Relaxed structures: Pm-3m FeNi3(100) on I-42m Zr3GeO8(001)

2 cells of FeNi3(100) on 1 of Zr3GeO8(001), with [01-1] along [100]; the film is strained by +1.1% and +1.1% in the plane and −1.2% along its normal. The learned potential PET-MAD placed the film on the substrate, for up to three pairs of terminations. DFT then relaxed up to 6 Å on each side of the interface, with the rest of the substrate held and the rest of the film rigid, and the same atoms of each slab alone.

The interface (8 Fe, 4 Ge, 24 Ni, 32 O and 12 Zr atoms), relaxed in r2SCAN+rVV10:
80
Lattice="5.0088 0 0 0 5.0088 0 0 0 48" pbc="T T F"
O 1.334 1.342 7.01
O 3.663 3.671 7.008
Ge 2.499 2.505 7.715
Zr 5.003 0.002 7.945
O 3.58 1.425 8.676
O 1.418 3.585 8.677
O 0.961 0.966 9.612
O 4.038 4.044 9.61
Zr 2.501 0.003 10.501
Zr 5.007 2.507 10.501
O 3.478 1.532 11.431
O 1.53 3.48 11.43
O 1.069 1.069 12.194
O 3.94 3.94 12.194
Ge 0 0 13.131
Zr 2.504 2.504 13.131
O 3.94 1.069 14.068
O 1.069 3.94 14.068
O 1.519 1.519 14.793
O 3.49 3.49 14.793
Zr 2.504 0 15.744
Zr 0 2.504 15.744
O 4.023 0.986 16.696
O 0.986 4.023 16.696
O 1.435 1.435 17.421
O 3.573 3.573 17.421
Zr 0 0 18.358
Ge 2.504 2.504 18.358
O 3.573 1.435 19.295
O 1.435 3.573 19.295
O 0.986 0.986 20.02
O 4.023 4.023 20.02
Zr 2.504 0 20.971
Zr 0 2.504 20.971
O 3.502 1.507 21.912
O 1.53 3.479 21.917
O 1.095 1.056 22.65
O 3.952 3.914 22.65
Zr 2.523 2.485 23.58
Ge 0.025 4.984 23.558
O 3.959 1.049 24.462
O 1.087 3.922 24.493
O 1.567 1.5 25.284
O 3.508 3.44 25.283
Zr 0.022 2.46 26.164
Zr 2.545 4.984 26.163
O 4.172 0.833 26.985
O 1.201 3.805 27.065
Fe 3.986 1.006 28.86
Fe 1.544 3.447 28.88
Ni 1.538 0.997 29.049
Ni 3.996 3.455 29.05
Ni 0.261 2.224 30.68
Ni 2.767 2.224 30.705
Ni 0.26 4.732 30.655
Ni 2.768 4.731 30.68
Ni 1.515 0.973 32.411
Fe 4.026 0.966 32.393
Fe 1.507 3.484 32.39
Ni 4.018 3.476 32.411
Ni 0.262 2.225 34.129
Ni 2.767 2.225 34.129
Ni 0.262 4.729 34.129
Ni 2.767 4.729 34.129
Ni 1.514 0.972 35.861
Fe 4.019 0.972 35.861
Fe 1.514 3.477 35.861
Ni 4.019 3.477 35.861
Ni 0.262 2.225 37.593
Ni 2.767 2.225 37.593
Ni 0.262 4.729 37.593
Ni 2.767 4.729 37.593
Ni 1.514 0.972 39.324
Fe 4.019 0.972 39.324
Fe 1.514 3.477 39.324
Ni 4.019 3.477 39.324
Ni 0.262 2.225 41.056
Ni 2.767 2.225 41.056
Ni 0.262 4.729 41.056
Ni 2.767 4.729 41.056

The strained slab of Pm-3m FeNi3(100) alone (8 Fe and 24 Ni atoms), relaxed in r2SCAN+rVV10:
32
Lattice="5.0088 0 0 0 5.0088 0 0 0 25.6" pbc="T T F"
Fe 4.024 0.964 6.715
Fe 1.52 3.469 6.715
Ni 1.52 0.965 6.817
Ni 4.025 3.469 6.817
Ni 0.268 2.217 8.463
Ni 2.772 2.217 8.463
Ni 0.268 4.721 8.463
Ni 2.772 4.721 8.463
Ni 1.52 0.965 10.207
Fe 4.025 0.965 10.195
Fe 1.52 3.469 10.195
Ni 4.025 3.469 10.207
Ni 0.268 2.217 11.934
Ni 2.772 2.217 11.934
Ni 0.268 4.721 11.934
Ni 2.772 4.721 11.934
Ni 1.52 0.964 13.666
Fe 4.025 0.964 13.666
Fe 1.52 3.469 13.666
Ni 4.025 3.469 13.666
Ni 0.268 2.217 15.398
Ni 2.772 2.217 15.398
Ni 0.268 4.721 15.398
Ni 2.772 4.721 15.398
Ni 1.52 0.964 17.13
Fe 4.025 0.964 17.13
Fe 1.52 3.469 17.13
Ni 4.025 3.469 17.13
Ni 0.268 2.217 18.862
Ni 2.772 2.217 18.862
Ni 0.268 4.721 18.862
Ni 2.772 4.721 18.862

The interface (8 Fe, 4 Ge, 24 Ni, 32 O and 12 Zr atoms), relaxed in r2SCAN+rVV10:
80
Lattice="5.0088 0 0 0 5.0088 0 0 0 48" pbc="T T F"
O 1.163 1.177 7.037
O 3.839 3.853 7.038
Zr 2.498 0.009 7.995
Zr 5.004 2.514 7.996
O 3.505 1.508 8.887
O 1.502 3.511 8.886
O 1.074 1.077 9.713
O 3.936 3.934 9.712
Ge 0 0 10.624
Zr 2.503 2.506 10.6
O 3.93 1.078 11.535
O 1.079 3.932 11.536
O 1.519 1.519 12.279
O 3.49 3.49 12.279
Zr 2.504 0 13.231
Zr 0 2.504 13.231
O 4.023 0.986 14.182
O 0.986 4.023 14.182
O 1.435 1.435 14.907
O 3.573 3.573 14.907
Zr 0 0 15.844
Ge 2.504 2.504 15.844
O 3.573 1.435 16.781
O 1.435 3.573 16.781
O 0.986 0.986 17.506
O 4.023 4.023 17.506
Zr 2.504 0 18.458
Zr 0 2.504 18.458
O 3.49 1.519 19.41
O 1.519 3.49 19.41
O 1.069 1.069 20.134
O 3.94 3.94 20.134
Ge 0 0 21.071
Zr 2.504 2.504 21.071
O 3.913 1.054 21.971
O 1.086 3.96 21.998
O 1.508 1.504 22.743
O 3.501 3.427 22.754
Zr 2.463 4.974 23.607
Zr 4.938 2.375 23.727
O 4.178 0.605 24.451
O 1.235 3.721 24.608
O 1.589 1.21 25.552
O 3.937 2.965 25.557
Zr 0.196 4.713 26.089
Ge 2.822 2.034 26.715
O 3.524 0.328 27.054
O 0.776 3.672 27.655
Fe 3.305 4.903 28.911
Fe 0.723 2.331 28.977
Ni 3.215 2.39 29.072
Ni 0.81 4.927 29.106
Ni 4.513 1.111 30.743
Ni 4.504 3.62 30.739
Ni 2.016 1.108 30.764
Ni 2.025 3.624 30.764
Fe 0.762 2.365 32.455
Ni 3.271 2.355 32.481
Ni 0.756 4.863 32.481
Fe 3.266 4.863 32.464
Ni 2.015 1.108 34.199
Ni 4.519 1.108 34.199
Ni 2.015 3.612 34.199
Ni 4.519 3.612 34.199
Fe 0.762 2.36 35.931
Ni 3.267 2.36 35.931
Ni 0.762 4.864 35.931
Fe 3.267 4.864 35.931
Ni 2.015 1.108 37.663
Ni 4.519 1.108 37.663
Ni 2.015 3.612 37.663
Ni 4.519 3.612 37.663
Fe 0.762 2.36 39.395
Ni 3.267 2.36 39.395
Ni 0.762 4.864 39.395
Fe 3.267 4.864 39.395
Ni 2.015 1.108 41.127
Ni 4.519 1.108 41.127
Ni 2.015 3.612 41.127
Ni 4.519 3.612 41.127

The interface (8 Fe, 4 Ge, 24 Ni, 32 O and 12 Zr atoms), relaxed in r2SCAN+rVV10:
80
Lattice="5.0088 0 0 0 5.0088 0 0 0 48" pbc="T T F"
O 1.334 1.342 7.092
O 3.663 3.671 7.091
Ge 2.499 2.505 7.797
Zr 5.003 0.002 8.028
O 3.58 1.425 8.758
O 1.418 3.585 8.76
O 0.961 0.966 9.694
O 4.038 4.044 9.693
Zr 2.501 0.003 10.584
Zr 5.007 2.507 10.583
O 3.478 1.532 11.514
O 1.53 3.48 11.512
O 1.069 1.069 12.276
O 3.94 3.94 12.276
Ge 0 0 13.213
Zr 2.504 2.504 13.213
O 3.94 1.069 14.15
O 1.069 3.94 14.15
O 1.519 1.519 14.875
O 3.49 3.49 14.875
Zr 2.504 0 15.826
Zr 0 2.504 15.826
O 4.023 0.986 16.778
O 0.986 4.023 16.778
O 1.435 1.435 17.503
O 3.573 3.573 17.503
Zr 0 0 18.44
Ge 2.504 2.504 18.44
O 3.573 1.435 19.377
O 1.435 3.573 19.377
O 0.986 0.986 20.102
O 4.023 4.023 20.102
Zr 2.504 0 21.054
Zr 0 2.504 21.054
O 3.498 1.513 22.004
O 1.527 3.485 22.005
O 1.085 1.067 22.736
O 3.95 3.928 22.737
Zr 2.52 2.499 23.676
Ge 0.016 5 23.654
O 3.962 1.057 24.586
O 1.082 3.946 24.599
O 1.549 1.521 25.358
O 3.513 3.475 25.357
Zr 2.537 0 26.247
Zr 0.027 2.501 26.256
O 3.967 1.069 27.232
O 1.254 3.792 27.249
Ni 0.208 1.075 28.793
Ni 2.695 1.084 28.799
Ni 0.123 3.586 28.818
Ni 2.641 3.583 28.788
Fe 1.41 2.337 30.479
Ni 3.915 2.404 30.511
Fe 3.907 4.844 30.486
Ni 1.421 4.912 30.515
Ni 0.154 1.112 32.232
Ni 2.671 1.113 32.242
Ni 0.168 3.619 32.235
Ni 2.659 3.613 32.234
Fe 1.414 2.362 33.955
Ni 3.919 2.362 33.955
Ni 1.414 4.867 33.955
Fe 3.919 4.867 33.955
Ni 0.162 1.11 35.687
Ni 2.667 1.11 35.687
Ni 0.162 3.614 35.687
Ni 2.667 3.614 35.687
Fe 1.414 2.362 37.419
Ni 3.919 2.362 37.419
Ni 1.414 4.867 37.419
Fe 3.919 4.867 37.419
Ni 0.162 1.11 39.151
Ni 2.667 1.11 39.151
Ni 0.162 3.614 39.151
Ni 2.667 3.614 39.151
Fe 1.414 2.362 40.883
Ni 3.919 2.362 40.883
Ni 1.414 4.867 40.883
Fe 3.919 4.867 40.883

The strained slab of Pm-3m FeNi3(100) alone (8 Fe and 24 Ni atoms), relaxed in r2SCAN+rVV10:
32
Lattice="5.0088 0 0 0 5.0088 0 0 0 25.6" pbc="T T F"
Ni 0.181 1.116 6.805
Ni 2.685 1.116 6.805
Ni 0.181 3.621 6.805
Ni 2.685 3.621 6.805
Fe 1.433 2.368 8.43
Fe 3.937 4.873 8.43
Ni 3.937 2.368 8.472
Ni 1.433 4.873 8.472
Ni 0.181 1.116 10.206
Ni 2.685 1.116 10.206
Ni 0.181 3.621 10.206
Ni 2.685 3.621 10.206
Fe 1.433 2.369 11.934
Ni 3.937 2.369 11.934
Ni 1.433 4.873 11.934
Fe 3.937 4.873 11.934
Ni 0.181 1.116 13.666
Ni 2.685 1.116 13.666
Ni 0.181 3.621 13.666
Ni 2.685 3.621 13.666
Fe 1.433 2.369 15.398
Ni 3.937 2.369 15.398
Ni 1.433 4.873 15.398
Fe 3.937 4.873 15.398
Ni 0.181 1.116 17.13
Ni 2.685 1.116 17.13
Ni 0.181 3.621 17.13
Ni 2.685 3.621 17.13
Fe 1.433 2.369 18.862
Ni 3.937 2.369 18.862
Ni 1.433 4.873 18.862
Fe 3.937 4.873 18.862
